Relaxed point defects in TbAl (Pbcm)

Each is one defect in a periodic cell, named by the atoms that it adds and removes. Nearby atoms may have rearranged, and its site needn't be the most stable one. Unless it was free, the lattice is the bulk crystal's, which may come from another functional.

One interstitial H atom (Al8HTb8), relaxed in r2SCAN with the lattice free:
17
Lattice="0.0066 -0.0035 5.6166 5.8442 0.005 0.0069 0.0097 11.4833 -0.0068" pbc="T T T"
Al 5.35 2.812 0.042
Al 0.382 8.593 0.046
Tb 2.367 3.8 1.433
Tb 0.911 0.13 1.458
Al 3.827 1.085 1.47
Tb 4.857 5.94 1.464
Al 1.94 6.866 1.451
Tb 3.462 9.539 1.464
Al 5.405 2.855 2.809
Al 0.382 8.602 2.856
Tb 2.299 1.923 4.231
Al 3.905 4.604 4.251
Tb 0.966 5.539 4.257
Tb 3.472 7.648 4.266
Al 1.952 10.323 4.265
Tb 4.881 11.311 4.276
H 1.204 3.554 5.237
